Relaxed structures from a DFT study of Co substituting for Al at the Σ5 (310)[001] symmetric tilt grain boundary in CsCl-type RuAl

They can include metastable forms and reference structures, such as a clean host or a free molecule. Learned potentials proposed many of the starting structures, and made any amorphous part.

A periodic cell (Al77CoRu78, net moment 3.1 μB), relaxed in r2SCAN with the first 24 atoms held:
156
Lattice="8.9491 0 0 0 9.4332 0 0 0 25.0331" pbc="T T T"
Ru 1.492 8.683 0.612
Ru 4.475 8.683 0.612
Ru 7.458 8.683 0.612
Al 0 4.099 0.861
Al 2.983 4.099 0.861
Al 5.966 4.099 0.861
Ru 1.492 5.923 1.692
Ru 4.475 5.923 1.692
Ru 7.458 5.923 1.692
Al 0 0.98 1.961
Al 2.983 0.98 1.961
Al 5.966 0.98 1.961
Al 0 8.631 23.527
Al 2.983 8.631 23.527
Al 5.966 8.631 23.527
Ru 1.492 3.82 23.87
Ru 4.475 3.82 23.87
Ru 7.458 3.82 23.87
Al 0 1.786 24.472
Al 2.983 1.786 24.472
Al 5.966 1.786 24.472
Ru 0 6.539 24.729
Ru 2.983 6.539 24.729
Ru 5.966 6.539 24.729
Ru 1.491 2.959 2.546
Ru 4.475 2.959 2.546
Ru 7.458 2.959 2.546
Al 0 7.749 2.636
Al 2.983 7.749 2.635
Al 5.966 7.75 2.635
Al 0 4.809 3.627
Al 2.983 4.807 3.626
Al 5.967 4.808 3.626
Ru 1.491 0.101 3.69
Ru 4.475 0.101 3.689
Ru 7.458 0.101 3.69
Al 0.001 2.03 4.541
Al 2.985 2.029 4.542
Al 5.966 2.029 4.542
Ru 1.493 6.717 4.494
Ru 4.475 6.715 4.49
Ru 7.456 6.717 4.494
Ru 1.494 3.869 5.495
Ru 4.476 3.87 5.495
Ru 7.457 3.868 5.495
Al 0.001 8.547 5.556
Al 2.982 8.549 5.555
Al 5.968 8.549 5.555
Ru 1.493 1.036 6.435
Ru 4.476 1.034 6.437
Ru 7.459 1.036 6.435
Al 0.001 5.789 6.373
Al 2.982 5.793 6.375
Al 5.969 5.793 6.375
Al 0.002 2.879 7.396
Al 2.986 2.878 7.399
Al 5.967 2.878 7.399
Ru 1.491 7.62 7.427
Ru 4.476 7.62 7.414
Ru 7.461 7.621 7.427
Ru 1.495 4.812 8.243
Ru 4.477 4.816 8.241
Ru 7.459 4.812 8.243
Al 0.002 0.109 8.307
Al 2.983 0.106 8.312
Al 5.97 0.106 8.312
Al 0.002 6.583 9.314
Al 2.989 6.604 9.296
Al 5.965 6.603 9.296
Ru 1.489 1.964 9.367
Ru 4.478 1.974 9.366
Ru 7.466 1.964 9.366
Al 0.002 3.93 10.01
Al 2.985 3.939 10.01
Al 5.97 3.939 10.01
Ru 1.469 8.446 10.207
Ru 7.486 8.446 10.207
Ru 4.477 8.474 10.194
Al 2.976 0.788 11.022
Al 5.98 0.788 11.022
Al 0.003 0.766 11.058
Ru 1.487 5.621 11.328
Ru 4.477 5.621 11.34
Ru 7.467 5.622 11.328
Al 2.982 7.639 11.97
Al 5.973 7.639 11.969
Co 0.004 7.656 12.102
Ru 0.002 2.904 12.214
Ru 2.982 2.907 12.206
Ru 5.969 2.906 12.206
Ru 1.497 0.809 13.144
Ru 4.478 0.753 13.133
Ru 7.459 0.809 13.144
Al 2.983 5.328 13.363
Al 5.971 5.328 13.362
Al 0.002 5.358 13.355
Ru 1.491 3.525 14.211
Ru 4.476 3.516 14.211
Ru 7.461 3.525 14.211
Al 0.002 8.467 14.406
Al 2.982 8.474 14.473
Al 5.972 8.473 14.473
Ru 1.492 6.489 15.029
Ru 4.477 6.489 15.033
Ru 7.463 6.489 15.03
Al 0.002 1.697 15.157
Al 2.985 1.694 15.154
Al 5.969 1.694 15.154
Al 0.002 4.641 16.127
Al 2.986 4.642 16.128
Al 5.968 4.642 16.128
Ru 1.484 9.335 16.19
Ru 4.477 9.338 16.202
Ru 7.47 9.335 16.19
Ru 1.494 2.73 17.002
Ru 4.477 2.728 17.001
Ru 7.46 2.73 17.002
Al 0.002 7.407 17.034
Al 2.982 7.408 17.039
Al 5.971 7.408 17.039
Ru 1.493 5.569 17.995
Ru 4.477 5.57 17.996
Ru 7.46 5.569 17.995
Al 0.002 0.889 18.06
Al 2.98 0.887 18.055
Al 5.973 0.887 18.055
Al 0.001 3.648 18.885
Al 2.985 3.648 18.884
Al 5.966 3.648 18.884
Ru 1.492 8.397 18.937
Ru 4.476 8.397 18.937
Ru 7.46 8.396 18.937
Ru 1.493 1.814 19.923
Ru 4.475 1.813 19.921
Ru 7.458 1.814 19.923
Al 0.001 6.547 19.901
Al 2.983 6.548 19.901
Al 5.968 6.548 19.901
Ru 1.492 4.613 20.755
Ru 4.475 4.614 20.755
Ru 7.458 4.613 20.755
Al 0.001 9.322 20.812
Al 2.983 9.321 20.812
Al 5.967 9.322 20.812
Al 0.001 2.829 21.814
Al 2.985 2.829 21.814
Al 5.966 2.829 21.814
Ru 1.492 7.452 21.864
Ru 4.475 7.452 21.863
Ru 7.458 7.452 21.864
Al 0 5.49 22.529
Al 2.984 5.49 22.529
Al 5.966 5.491 22.529
Ru 1.492 0.955 22.697
Ru 4.475 0.954 22.697
Ru 7.458 0.955 22.697

A periodic cell (Al77CoRu78, net moment 2.4 μB), relaxed in r2SCAN with the first 24 atoms held:
156
Lattice="8.9491 0 0 0 9.4332 0 0 0 25.0331" pbc="T T T"
Ru 1.492 8.683 0.612
Ru 4.475 8.683 0.612
Ru 7.458 8.683 0.612
Al 0 4.099 0.861
Al 2.983 4.099 0.861
Al 5.966 4.099 0.861
Ru 1.492 5.923 1.692
Ru 4.475 5.923 1.692
Ru 7.458 5.923 1.692
Al 0 0.98 1.961
Al 2.983 0.98 1.961
Al 5.966 0.98 1.961
Al 0 8.631 23.527
Al 2.983 8.631 23.527
Al 5.966 8.631 23.527
Ru 1.492 3.82 23.87
Ru 4.475 3.82 23.87
Ru 7.458 3.82 23.87
Al 0 1.786 24.472
Al 2.983 1.786 24.472
Al 5.966 1.786 24.472
Ru 0 6.539 24.729
Ru 2.983 6.539 24.729
Ru 5.966 6.539 24.729
Ru 1.492 2.956 2.539
Ru 4.475 2.958 2.542
Ru 7.457 2.956 2.539
Al 2.983 7.75 2.631
Al 5.966 7.75 2.631
Al 0 7.75 2.631
Al 0 4.806 3.619
Al 2.984 4.807 3.619
Al 5.966 4.807 3.619
Ru 1.492 0.1 3.685
Ru 4.475 0.1 3.685
Ru 7.458 0.1 3.685
Al 0.001 2.027 4.536
Al 2.985 2.026 4.537
Al 5.966 2.026 4.537
Ru 1.491 6.713 4.485
Ru 4.475 6.714 4.484
Ru 7.458 6.713 4.484
Ru 1.493 3.867 5.481
Ru 4.476 3.868 5.485
Ru 7.457 3.867 5.481
Al 0.001 8.549 5.546
Al 2.985 8.548 5.546
Al 5.966 8.548 5.546
Ru 1.494 1.035 6.428
Ru 4.476 1.033 6.43
Ru 7.459 1.035 6.428
Al 0.001 5.788 6.365
Al 2.986 5.791 6.364
Al 5.966 5.791 6.364
Al 0.002 2.882 7.382
Al 2.987 2.88 7.385
Al 5.966 2.88 7.385
Ru 1.493 7.62 7.406
Ru 4.476 7.617 7.409
Ru 7.459 7.62 7.406
Ru 1.499 4.814 8.224
Ru 4.477 4.819 8.233
Ru 7.455 4.814 8.224
Al 0.002 0.107 8.304
Al 2.983 0.104 8.304
Al 5.97 0.104 8.304
Ru 1.498 1.97 9.347
Ru 7.457 1.971 9.347
Al 0.002 6.598 9.277
Al 2.984 6.601 9.292
Al 5.969 6.601 9.293
Ru 4.477 1.97 9.35
Al 0.003 3.916 9.986
Al 2.99 3.933 9.997
Al 5.964 3.933 9.997
Ru 1.488 8.477 10.191
Ru 4.477 8.477 10.187
Ru 7.467 8.477 10.191
Al 0.003 0.814 11.038
Al 2.984 0.806 11.031
Al 5.971 0.806 11.031
Ru 1.475 5.576 11.287
Ru 7.479 5.577 11.287
Ru 4.477 5.591 11.364
Al 2.977 7.62 11.935
Al 5.977 7.62 11.936
Al 0.003 7.593 11.963
Ru 0.001 2.946 12.243
Ru 2.952 2.933 12.213
Ru 6.001 2.933 12.213
Ru 4.478 0.805 13.14
Ru 1.498 0.776 13.152
Ru 7.458 0.775 13.152
Co 0.001 5.502 13.349
Al 2.913 5.363 13.377
Al 6.042 5.363 13.378
Ru 1.441 3.555 14.224
Ru 4.476 3.554 14.189
Ru 7.511 3.554 14.225
Al 0.002 8.425 14.463
Al 2.978 8.448 14.463
Al 5.976 8.449 14.463
Ru 4.477 6.479 15.047
Al 2.986 1.71 15.136
Al 5.968 1.71 15.136
Ru 1.485 6.471 15.139
Ru 7.469 6.471 15.14
Al 0.003 1.677 15.156
Al 2.997 4.631 16.149
Al 5.957 4.631 16.149
Al 0.002 4.63 16.166
Ru 1.496 9.332 16.198
Ru 4.477 9.344 16.184
Ru 7.458 9.332 16.198
Ru 1.496 2.722 17
Ru 4.477 2.723 16.999
Ru 7.457 2.722 17
Al 0.002 7.422 17.086
Al 3.003 7.422 17.07
Al 5.95 7.422 17.07
Ru 1.498 5.567 18.021
Ru 4.476 5.566 18.014
Ru 7.455 5.567 18.021
Al 0.002 0.884 18.06
Al 2.987 0.882 18.057
Al 5.965 0.881 18.058
Al 0.001 3.64 18.89
Al 2.986 3.641 18.889
Al 5.966 3.641 18.889
Ru 1.494 8.4 18.955
Ru 4.475 8.4 18.955
Ru 7.457 8.4 18.955
Ru 1.493 1.812 19.923
Ru 4.475 1.813 19.923
Ru 7.458 1.813 19.923
Al 0.001 6.549 19.914
Al 2.986 6.549 19.915
Al 5.965 6.549 19.914
Ru 1.493 4.612 20.761
Ru 4.475 4.611 20.761
Ru 7.457 4.612 20.761
Al 0 9.323 20.82
Al 2.984 9.325 20.822
Al 5.967 9.325 20.822
Al 0 2.827 21.815
Al 2.984 2.827 21.816
Al 5.966 2.827 21.815
Ru 1.491 7.45 21.871
Ru 4.475 7.451 21.871
Ru 7.458 7.45 21.871
Al 0 5.488 22.533
Al 2.984 5.488 22.533
Al 5.966 5.488 22.533
Ru 1.491 0.955 22.7
Ru 4.475 0.955 22.701
Ru 7.458 0.955 22.7

A periodic cell (Al77CoRu78, net moment 3.1 μB), relaxed in r2SCAN with the first 24 atoms held:
156
Lattice="8.9491 0 0 0 9.4332 0 0 0 25.0331" pbc="T T T"
Ru 1.492 8.683 0.612
Ru 4.475 8.683 0.612
Ru 7.458 8.683 0.612
Al 0 4.099 0.861
Al 2.983 4.099 0.861
Al 5.966 4.099 0.861
Ru 1.492 5.923 1.692
Ru 4.475 5.923 1.692
Ru 7.458 5.923 1.692
Al 0 0.98 1.961
Al 2.983 0.98 1.961
Al 5.966 0.98 1.961
Al 0 8.631 23.527
Al 2.983 8.631 23.527
Al 5.966 8.631 23.527
Ru 1.492 3.82 23.87
Ru 4.475 3.82 23.87
Ru 7.458 3.82 23.87
Al 0 1.786 24.472
Al 2.983 1.786 24.472
Al 5.966 1.786 24.472
Ru 0 6.539 24.729
Ru 2.983 6.539 24.729
Ru 5.966 6.539 24.729
Ru 1.492 2.961 2.546
Ru 4.475 2.961 2.546
Ru 7.458 2.961 2.546
Al 0 7.752 2.634
Al 2.983 7.752 2.634
Al 5.966 7.752 2.634
Al 0 4.812 3.624
Al 2.983 4.812 3.624
Al 5.966 4.812 3.624
Ru 1.492 0.105 3.688
Ru 4.475 0.105 3.689
Ru 7.458 0.105 3.688
Al 0.001 2.035 4.541
Al 2.984 2.035 4.541
Al 5.966 2.035 4.541
Ru 1.491 6.721 4.489
Ru 4.475 6.721 4.489
Ru 7.458 6.721 4.489
Ru 1.493 3.878 5.492
Ru 4.476 3.878 5.493
Ru 7.458 3.878 5.492
Al 0.001 8.558 5.552
Al 2.983 8.558 5.552
Al 5.967 8.558 5.552
Ru 1.494 1.048 6.434
Ru 4.476 1.047 6.436
Ru 7.459 1.048 6.434
Al 0.001 5.801 6.372
Al 2.984 5.802 6.373
Al 5.967 5.802 6.373
Al 0.002 2.897 7.393
Al 2.987 2.898 7.395
Al 5.966 2.898 7.396
Ru 1.491 7.631 7.416
Ru 4.476 7.633 7.414
Ru 7.46 7.631 7.416
Ru 1.493 4.834 8.243
Ru 4.477 4.836 8.244
Ru 7.461 4.835 8.243
Al 0.002 0.122 8.308
Al 2.981 0.122 8.31
Al 5.972 0.122 8.31
Al 0.002 6.619 9.318
Al 2.982 6.62 9.304
Al 5.971 6.62 9.304
Ru 1.494 1.995 9.353
Ru 4.477 1.995 9.361
Ru 7.46 1.994 9.354
Al 0.003 3.954 10.014
Al 2.985 3.959 10.016
Al 5.97 3.959 10.017
Ru 1.487 8.489 10.199
Ru 4.477 8.495 10.184
Ru 7.468 8.489 10.199
Al 0.003 0.823 11.018
Al 2.98 0.813 11.021
Al 5.975 0.813 11.021
Ru 1.489 5.622 11.349
Ru 4.476 5.631 11.348
Ru 7.464 5.622 11.35
Al 0.003 7.707 12.048
Al 2.99 7.658 11.956
Al 5.964 7.658 11.956
Ru 0 2.921 12.218
Ru 2.992 2.911 12.212
Ru 5.958 2.911 12.212
Ru 1.49 0.764 13.138
Ru 4.477 0.752 13.134
Ru 7.465 0.764 13.138
Al 0.003 5.359 13.384
Al 2.979 5.351 13.383
Al 5.973 5.351 13.383
Ru 1.495 3.52 14.218
Ru 4.476 3.516 14.215
Ru 7.456 3.52 14.218
Co 0.001 8.405 14.368
Al 2.962 8.448 14.473
Al 5.991 8.448 14.473
Al 0.002 1.675 15.124
Al 2.982 1.676 15.146
Al 5.97 1.676 15.146
Ru 1.482 6.47 15.085
Ru 4.476 6.48 15.064
Ru 7.472 6.47 15.084
Al 0.002 4.606 16.148
Al 2.993 4.614 16.144
Al 5.96 4.615 16.144
Ru 1.457 9.316 16.189
Ru 4.477 9.323 16.193
Ru 7.496 9.316 16.189
Ru 1.494 2.695 17.001
Ru 4.476 2.706 17
Ru 7.458 2.695 17.001
Al 0.002 7.385 17.059
Al 2.987 7.4 17.057
Al 5.965 7.4 17.057
Ru 1.495 5.548 18.004
Ru 7.457 5.548 18.003
Ru 4.476 5.555 18.007
Al 0.002 0.878 18.076
Al 2.986 0.871 18.06
Al 5.965 0.871 18.06
Al 0.001 3.63 18.885
Al 2.986 3.63 18.885
Al 5.965 3.631 18.886
Ru 1.492 8.388 18.936
Ru 4.475 8.386 18.946
Ru 7.458 8.389 18.935
Ru 1.495 1.805 19.927
Ru 4.475 1.803 19.925
Ru 7.455 1.805 19.926
Al 0 6.537 19.906
Al 2.982 6.539 19.906
Al 5.968 6.539 19.906
Ru 1.492 4.605 20.756
Ru 4.475 4.606 20.758
Ru 7.457 4.605 20.757
Al 0 9.316 20.813
Al 2.984 9.315 20.815
Al 5.966 9.315 20.815
Al 0 2.824 21.814
Al 2.984 2.825 21.816
Al 5.966 2.825 21.816
Ru 1.491 7.449 21.863
Ru 4.475 7.447 21.868
Ru 7.458 7.449 21.862
Al 0 5.487 22.529
Al 2.982 5.487 22.53
Al 5.967 5.487 22.53
Ru 1.491 0.952 22.698
Ru 4.475 0.952 22.699
Ru 7.458 0.952 22.698

A periodic cell (Al77CoRu78, net moment 3.4 μB), relaxed in r2SCAN with the first 24 atoms held:
156
Lattice="8.9491 0 0 0 9.4332 0 0 0 25.0331" pbc="T T T"
Ru 1.492 8.683 0.612
Ru 4.475 8.683 0.612
Ru 7.458 8.683 0.612
Al 0 4.099 0.861
Al 2.983 4.099 0.861
Al 5.966 4.099 0.861
Ru 1.492 5.923 1.692
Ru 4.475 5.923 1.692
Ru 7.458 5.923 1.692
Al 0 0.98 1.961
Al 2.983 0.98 1.961
Al 5.966 0.98 1.961
Al 0 8.631 23.527
Al 2.983 8.631 23.527
Al 5.966 8.631 23.527
Ru 1.492 3.82 23.87
Ru 4.475 3.82 23.87
Ru 7.458 3.82 23.87
Al 0 1.786 24.472
Al 2.983 1.786 24.472
Al 5.966 1.786 24.472
Ru 0 6.539 24.729
Ru 2.983 6.539 24.729
Ru 5.966 6.539 24.729
Ru 1.491 2.96 2.547
Ru 4.475 2.959 2.541
Ru 7.458 2.96 2.547
Al 0 7.749 2.634
Al 2.983 7.75 2.631
Al 5.967 7.75 2.631
Al 0 4.81 3.623
Al 2.982 4.808 3.621
Al 5.968 4.808 3.621
Ru 1.491 0.103 3.686
Ru 4.475 0.101 3.683
Ru 7.458 0.103 3.686
Al 0.001 2.031 4.541
Al 2.986 2.03 4.537
Al 5.965 2.03 4.538
Ru 1.495 6.718 4.49
Ru 4.474 6.715 4.485
Ru 7.454 6.718 4.49
Ru 1.496 3.868 5.495
Ru 4.475 3.874 5.487
Ru 7.455 3.868 5.495
Al 0 8.55 5.549
Al 2.985 8.553 5.544
Al 5.965 8.552 5.544
Ru 1.496 1.033 6.429
Ru 4.476 1.039 6.428
Ru 7.456 1.033 6.43
Al 0.001 5.79 6.354
Al 2.985 5.799 6.372
Al 5.966 5.799 6.371
Al 0.002 2.886 7.385
Al 2.987 2.882 7.386
Al 5.965 2.882 7.386
Ru 1.474 7.612 7.436
Ru 4.476 7.627 7.398
Ru 7.476 7.612 7.436
Ru 1.487 4.835 8.239
Ru 4.476 4.815 8.234
Ru 7.466 4.835 8.238
Al 0.002 0.13 8.3
Al 2.987 0.111 8.3
Al 5.965 0.111 8.3
Ru 1.497 1.99 9.349
Ru 4.477 1.984 9.349
Ru 7.458 1.99 9.35
Co 0.002 6.602 9.272
Al 2.999 6.61 9.296
Al 5.953 6.61 9.296
Al 2.986 3.946 10.009
Al 5.968 3.946 10.008
Al 0.002 3.951 10.01
Ru 1.488 8.475 10.168
Ru 4.477 8.49 10.19
Ru 7.465 8.474 10.168
Al 0.003 0.804 11.009
Al 2.982 0.808 11.013
Al 5.972 0.808 11.013
Ru 1.49 5.62 11.33
Ru 4.476 5.614 11.346
Ru 7.463 5.62 11.33
Al 0.002 7.646 11.949
Al 2.981 7.655 11.955
Al 5.973 7.654 11.954
Ru 0.001 2.902 12.208
Ru 2.977 2.906 12.211
Ru 5.972 2.906 12.211
Ru 1.492 0.757 13.133
Ru 4.477 0.754 13.13
Ru 7.462 0.758 13.133
Al 0.002 5.341 13.371
Al 2.978 5.344 13.375
Al 5.975 5.344 13.376
Ru 1.492 3.514 14.216
Ru 4.476 3.519 14.209
Ru 7.46 3.515 14.215
Al 0.002 8.455 14.473
Al 2.985 8.455 14.476
Al 5.969 8.455 14.476
Al 0.002 1.685 15.149
Al 2.987 1.686 15.148
Al 5.966 1.686 15.148
Ru 1.491 6.479 15.065
Ru 4.477 6.478 15.059
Ru 7.462 6.478 15.065
Al 0.002 4.628 16.14
Al 2.985 4.629 16.139
Al 5.967 4.629 16.139
Ru 1.493 9.334 16.202
Ru 4.477 9.333 16.203
Ru 7.46 9.334 16.202
Ru 1.494 2.719 17.003
Ru 4.477 2.72 17.003
Ru 7.459 2.719 17.003
Al 0.002 7.405 17.056
Al 2.985 7.404 17.054
Al 5.967 7.404 17.054
Ru 1.494 5.562 18.008
Ru 4.476 5.562 18.007
Ru 7.459 5.562 18.008
Al 0.001 0.883 18.065
Al 2.985 0.883 18.064
Al 5.967 0.883 18.064
Al 0.001 3.64 18.887
Al 2.984 3.64 18.887
Al 5.967 3.64 18.887
Ru 1.493 8.393 18.946
Ru 4.475 8.393 18.946
Ru 7.458 8.393 18.946
Ru 1.492 1.81 19.926
Ru 4.475 1.81 19.926
Ru 7.458 1.81 19.926
Al 0.001 6.544 19.908
Al 2.984 6.544 19.909
Al 5.967 6.544 19.909
Ru 1.492 4.609 20.759
Ru 4.475 4.609 20.759
Ru 7.458 4.609 20.759
Al 0 9.319 20.817
Al 2.984 9.319 20.817
Al 5.966 9.319 20.817
Al 0.001 2.827 21.817
Al 2.983 2.827 21.817
Al 5.966 2.827 21.817
Ru 1.492 7.45 21.868
Ru 4.475 7.449 21.868
Ru 7.458 7.45 21.868
Al 0 5.488 22.531
Al 2.983 5.488 22.531
Al 5.966 5.488 22.531
Ru 1.492 0.954 22.699
Ru 4.475 0.953 22.699
Ru 7.458 0.954 22.699

A periodic cell (Al77CoRu78, net moment 3.9 μB), relaxed in r2SCAN with the first 24 atoms held:
156
Lattice="8.9491 0 0 0 9.4332 0 0 0 25.0331" pbc="T T T"
Ru 1.492 8.683 0.612
Ru 4.475 8.683 0.612
Ru 7.458 8.683 0.612
Al 0 4.099 0.861
Al 2.983 4.099 0.861
Al 5.966 4.099 0.861
Ru 1.492 5.923 1.692
Ru 4.475 5.923 1.692
Ru 7.458 5.923 1.692
Al 0 0.98 1.961
Al 2.983 0.98 1.961
Al 5.966 0.98 1.961
Al 0 8.631 23.527
Al 2.983 8.631 23.527
Al 5.966 8.631 23.527
Ru 1.492 3.82 23.87
Ru 4.475 3.82 23.87
Ru 7.458 3.82 23.87
Al 0 1.786 24.472
Al 2.983 1.786 24.472
Al 5.966 1.786 24.472
Ru 0 6.539 24.729
Ru 2.983 6.539 24.729
Ru 5.966 6.539 24.729
Ru 1.491 2.959 2.549
Ru 4.475 2.958 2.542
Ru 7.458 2.959 2.549
Al 0 7.75 2.633
Al 2.982 7.751 2.631
Al 5.968 7.751 2.631
Al 0 4.808 3.624
Al 2.982 4.808 3.62
Al 5.968 4.808 3.62
Ru 1.491 0.101 3.687
Ru 4.475 0.1 3.684
Ru 7.458 0.101 3.687
Al 0.001 2.027 4.541
Al 2.983 2.028 4.538
Al 5.968 2.028 4.538
Ru 1.493 6.715 4.485
Ru 4.475 6.715 4.481
Ru 7.456 6.715 4.485
Ru 1.495 3.872 5.495
Ru 4.475 3.869 5.482
Ru 7.456 3.872 5.495
Al 0 8.547 5.55
Al 2.984 8.547 5.546
Al 5.966 8.547 5.545
Ru 1.497 1.031 6.434
Ru 4.476 1.036 6.427
Ru 7.455 1.031 6.434
Al 0.001 5.79 6.358
Al 2.99 5.789 6.363
Al 5.962 5.788 6.363
Al 0.002 2.873 7.366
Al 2.992 2.886 7.381
Al 5.961 2.886 7.381
Ru 1.495 7.603 7.408
Ru 4.476 7.616 7.404
Ru 7.457 7.602 7.408
Ru 4.477 4.822 8.239
Al 0.002 0.097 8.291
Al 2.99 0.098 8.293
Al 5.963 0.098 8.293
Ru 1.469 4.806 8.254
Ru 7.484 4.806 8.254
Ru 1.481 1.997 9.338
Ru 4.477 1.98 9.341
Ru 7.473 1.997 9.337
Al 0.002 6.614 9.306
Al 2.986 6.61 9.293
Al 5.967 6.61 9.293
Co 0.003 3.917 10.034
Al 2.989 3.943 10.014
Al 5.965 3.943 10.014
Ru 1.495 8.494 10.182
Ru 4.477 8.486 10.182
Ru 7.459 8.494 10.183
Al 0.003 0.822 11.014
Al 2.986 0.817 11.008
Al 5.969 0.817 11.007
Ru 1.483 5.609 11.321
Ru 4.477 5.622 11.342
Ru 7.47 5.609 11.321
Al 0.002 7.663 11.957
Al 2.986 7.658 11.955
Al 5.967 7.659 11.955
Ru 0.001 2.925 12.212
Ru 2.975 2.911 12.212
Ru 5.974 2.911 12.212
Ru 1.49 0.759 13.128
Ru 4.478 0.756 13.129
Ru 7.465 0.759 13.128
Al 0.002 5.357 13.381
Al 2.97 5.35 13.371
Al 5.984 5.351 13.371
Ru 1.485 3.521 14.218
Ru 4.476 3.524 14.206
Ru 7.466 3.521 14.218
Al 0.002 8.456 14.479
Al 2.983 8.458 14.476
Al 5.971 8.458 14.477
Al 2.986 1.69 15.145
Al 5.967 1.69 15.145
Ru 1.492 6.481 15.077
Ru 4.477 6.48 15.053
Ru 7.462 6.481 15.077
Al 0.002 1.685 15.153
Al 0.002 4.63 16.146
Al 2.987 4.631 16.14
Al 5.966 4.631 16.14
Ru 1.495 9.337 16.205
Ru 4.477 9.337 16.201
Ru 7.459 9.337 16.205
Ru 1.495 2.721 17.004
Ru 4.477 2.723 17.001
Ru 7.458 2.721 17.004
Al 0.002 7.409 17.062
Al 2.988 7.407 17.056
Al 5.965 7.407 17.056
Ru 1.495 5.564 18.011
Ru 4.476 5.564 18.008
Ru 7.458 5.564 18.011
Al 0.002 0.886 18.066
Al 2.986 0.886 18.065
Al 5.966 0.886 18.065
Al 0.001 3.642 18.887
Al 2.985 3.642 18.888
Al 5.966 3.642 18.888
Ru 1.493 8.396 18.948
Ru 4.475 8.396 18.947
Ru 7.458 8.396 18.948
Ru 1.492 1.812 19.927
Ru 4.475 1.813 19.927
Ru 7.458 1.812 19.927
Al 0.001 6.546 19.909
Al 2.984 6.546 19.91
Al 5.966 6.546 19.91
Ru 1.492 4.61 20.759
Ru 4.475 4.611 20.759
Ru 7.458 4.611 20.759
Al 0 9.321 20.818
Al 2.984 9.321 20.818
Al 5.966 9.321 20.818
Al 0 2.828 21.817
Al 2.984 2.828 21.817
Al 5.966 2.828 21.817
Ru 1.492 7.45 21.868
Ru 4.475 7.45 21.869
Ru 7.458 7.451 21.868
Al 0 5.489 22.531
Al 2.983 5.489 22.531
Al 5.966 5.489 22.531
Ru 1.492 0.954 22.699
Ru 4.475 0.954 22.699
Ru 7.458 0.954 22.699
